Relaxed structures: P63/mmc BN(0001) on R-3 ZnPdF6(0001)

8 cells of BN(0001) on 2 of ZnPdF6(0001), with [11-20] along [11-20]; the film is strained by −2.8% and −2.8% in the plane and −1.6% along its normal. The learned potential PET-MAD placed the film on the substrate, for up to three pairs of terminations. DFT then relaxed up to 6 Å on each side of the interface, with the rest of the substrate held and the rest of the film rigid, and the same atoms of each slab alone.

The interface (48 B, 48 F, 48 N, 8 Pd and 8 Zn atoms), relaxed in r2SCAN+rVV10:
160
Lattice="-2.4322 4.2127 0 -7.2965 -4.2127 0 0 0 48" pbc="T T F"
F -5.943 -1.473 6.559
F -5.514 1.527 6.617
F -8.183 -0.099 6.65
F -3.088 -0.063 6.675
F -0.922 1.424 6.698
F -3.213 2.837 6.751
Zn -4.808 -2.773 7.466
Pd -7.458 -1.477 7.741
Pd -4.74 2.866 7.766
F -6.505 -2.804 8.824
F -4.06 -1.403 8.812
F -6.556 -0.012 8.805
F -1.609 -0.018 8.963
F -4.089 1.429 8.956
F -1.613 2.782 8.987
Zn -4.847 0.024 10.1
Zn -2.448 4.198 10.133
F -5.632 -1.446 11.238
F -8.092 0.059 11.238
F -3.228 0.059 11.238
F -5.733 1.388 11.238
F -0.869 1.388 11.238
F -3.2 2.766 11.238
Pd -4.864 -2.808 12.356
Pd -2.432 1.404 12.356
F -6.428 -2.792 13.475
F -4.069 -1.463 13.475
F -6.529 0.042 13.475
F -1.665 0.042 13.475
F -3.995 1.421 13.475
F -1.636 2.75 13.475
Zn -7.296 -1.404 14.631
Zn -2.432 -1.404 14.631
F -8.064 -2.851 15.788
F -5.66 -1.345 15.788
F -8.166 -0.017 15.788
F -3.301 -0.016 15.788
F -5.632 1.362 15.788
F -3.228 2.867 15.788
Pd -4.864 0 16.906
Pd 0 0 16.906
F -6.501 -2.867 18.024
F -4.097 -1.362 18.024
F -6.428 0.017 18.024
F -1.563 0.016 18.024
F -4.069 1.345 18.024
F -1.665 2.851 18.024
Zn -2.417 1.43 19.143
Zn -7.312 1.374 19.173
F -8.091 -0.034 20.293
F -0.841 1.393 20.328
F -3.204 2.85 20.292
F -5.699 -1.413 20.408
F -3.231 0.02 20.394
F -5.595 1.445 20.396
Pd -7.426 -1.462 21.477
Pd -4.7 2.884 21.501
Zn -4.899 -0.021 21.688
F -6.646 -2.735 22.598
F -6.616 -0.103 22.589
F -1.538 -0.047 22.622
F -3.997 1.464 22.619
F -1.635 2.782 22.552
F -3.835 -1.348 22.651
B -7.266 -2.781 25.23
B -8.485 -0.677 25.239
N -6.05 -3.486 25.257
B -4.838 -2.784 25.305
N -7.268 -1.377 25.271
B -6.055 -0.676 25.317
B -1.188 -0.675 25.296
N -1.187 0.73 25.274
B -2.402 1.431 25.297
N -2.406 2.834 25.28
N -4.838 -1.378 25.356
N -2.402 -1.377 25.387
B -3.619 -0.678 25.375
N -6.051 0.73 25.355
N -3.618 0.727 25.382
B -4.834 1.432 25.375
B -6.05 -3.476 28.515
N -7.266 -2.774 28.505
B -7.266 -1.37 28.515
N -8.482 -0.668 28.505
N -1.186 -0.667 28.549
B -1.186 0.737 28.527
N -2.402 1.439 28.549
B -2.402 2.843 28.527
N -4.834 -2.774 28.552
B -4.834 -1.369 28.569
B -2.402 -1.369 28.58
N -6.051 -0.667 28.553
N -3.618 -0.667 28.596
B -6.05 0.737 28.569
B -3.618 0.737 28.58
N -4.834 1.439 28.595
N -6.06 -3.484 31.807
B -7.277 -2.782 31.808
B -4.845 -2.782 31.808
N -7.276 -1.378 31.807
N -4.844 -1.378 31.807
N -2.412 -1.378 31.807
B -8.493 -0.676 31.808
B -6.061 -0.676 31.808
B -3.628 -0.676 31.808
B -1.196 -0.676 31.808
N -6.06 0.728 31.807
N -3.628 0.728 31.807
N -1.196 0.728 31.807
B -4.845 1.431 31.808
B -2.412 1.431 31.808
N -2.412 2.835 31.807
B -6.063 -3.482 34.99
N -7.279 -2.78 34.99
N -4.847 -2.78 34.99
B -7.279 -1.376 34.99
B -4.847 -1.376 34.99
B -2.415 -1.376 34.99
N -8.495 -0.674 34.99
N -6.063 -0.674 34.99
N -3.631 -0.674 34.99
N -1.199 -0.674 34.99
B -6.063 0.73 34.99
B -3.631 0.73 34.99
B -1.198 0.73 34.99
N -4.847 1.432 34.99
N -2.415 1.432 34.99
B -2.415 2.837 34.99
N -6.051 -3.493 38.251
B -7.267 -2.79 38.252
B -4.835 -2.79 38.252
N -7.267 -1.386 38.251
N -4.835 -1.386 38.251
N -2.403 -1.386 38.251
B -8.483 -0.684 38.252
B -6.051 -0.684 38.252
B -3.619 -0.684 38.252
B -1.187 -0.684 38.252
N -6.051 0.72 38.251
N -3.619 0.72 38.251
N -1.187 0.72 38.251
B -4.835 1.423 38.252
B -2.403 1.423 38.252
N -2.403 2.826 38.251
B -6.053 -3.476 41.536
N -7.269 -2.775 41.531
N -4.837 -2.775 41.531
B -7.269 -1.37 41.536
B -4.837 -1.37 41.536
B -2.405 -1.37 41.536
N -8.485 -0.668 41.531
N -6.053 -0.668 41.531
N -3.621 -0.668 41.531
N -1.189 -0.668 41.531
B -6.053 0.736 41.536
B -3.621 0.736 41.536
B -1.188 0.736 41.536
N -4.837 1.438 41.531
N -2.405 1.438 41.531
B -2.405 2.843 41.536

The strained slab of P63/mmc BN(0001) alone (48 B and 48 N atoms), relaxed in r2SCAN+rVV10:
96
Lattice="-2.4322 4.2127 0 -7.2965 -4.2127 0 0 0 30.24" pbc="T T F"
B -7.162 -2.737 6.88
N -7.156 -1.33 6.869
B -8.378 -0.631 6.88
N -8.372 0.776 6.869
N -1.084 0.771 6.957
N -2.3 2.878 6.957
B -5.946 -0.632 7.063
B -7.162 1.474 7.063
B -2.298 1.475 7.073
B -3.514 3.581 7.073
N -4.732 -1.335 7.172
N -5.948 0.771 7.172
B -3.513 -0.631 7.257
N -3.508 0.776 7.261
B -4.729 1.475 7.257
N -4.724 2.882 7.261
B -6.022 -3.469 10.287
N -7.24 -2.768 10.265
B -7.238 -1.363 10.287
N -8.456 -0.661 10.265
N -4.807 -2.767 10.36
B -4.807 -1.363 10.417
N -6.023 -0.66 10.36
N -1.157 -0.659 10.431
B -6.023 0.744 10.417
B -1.158 0.744 10.367
N -2.373 1.447 10.43
B -2.374 2.85 10.367
B -2.374 -1.362 10.492
N -3.592 -0.661 10.506
B -3.59 0.745 10.492
N -4.808 1.446 10.506
N -6.024 -3.471 13.665
B -7.241 -2.769 13.666
B -4.808 -2.769 13.666
N -7.24 -1.365 13.665
N -4.808 -1.365 13.665
N -2.376 -1.365 13.665
B -8.457 -0.663 13.666
B -6.024 -0.663 13.666
B -3.592 -0.663 13.666
B -1.16 -0.663 13.666
N -6.024 0.741 13.665
N -3.592 0.741 13.665
N -1.16 0.741 13.665
B -4.808 1.444 13.666
B -2.376 1.444 13.666
N -2.376 2.848 13.665
B -6.027 -3.47 16.848
N -7.243 -2.768 16.848
N -4.811 -2.768 16.848
B -7.243 -1.363 16.848
B -4.811 -1.363 16.848
B -2.378 -1.363 16.848
N -8.459 -0.661 16.848
N -6.027 -0.661 16.848
N -3.595 -0.661 16.848
N -1.162 -0.661 16.848
B -6.027 0.743 16.848
B -3.594 0.743 16.848
B -1.162 0.743 16.848
N -4.811 1.445 16.848
N -2.378 1.445 16.848
B -2.378 2.849 16.848
B -7.231 -2.777 20.11
N -7.231 -1.373 20.109
N -4.799 -1.373 20.109
B -8.447 -0.671 20.11
B -6.015 -0.671 20.11
B -3.583 -0.671 20.11
N -8.447 0.733 20.109
N -6.015 0.733 20.109
N -3.583 0.733 20.109
N -1.15 0.733 20.109
B -7.231 1.435 20.11
B -4.799 1.435 20.11
B -2.367 1.435 20.11
N -4.799 2.839 20.109
N -2.366 2.839 20.109
B -3.583 3.542 20.11
B -6.016 -3.463 23.394
N -7.233 -2.762 23.389
N -4.801 -2.762 23.389
B -7.233 -1.357 23.394
B -4.8 -1.357 23.394
B -2.368 -1.357 23.394
N -8.449 -0.655 23.389
N -6.017 -0.655 23.389
N -3.585 -0.656 23.389
N -1.153 -0.655 23.389
B -6.016 0.749 23.394
B -3.584 0.749 23.394
B -1.152 0.749 23.394
N -4.801 1.451 23.389
N -2.369 1.451 23.389
B -2.368 2.856 23.394
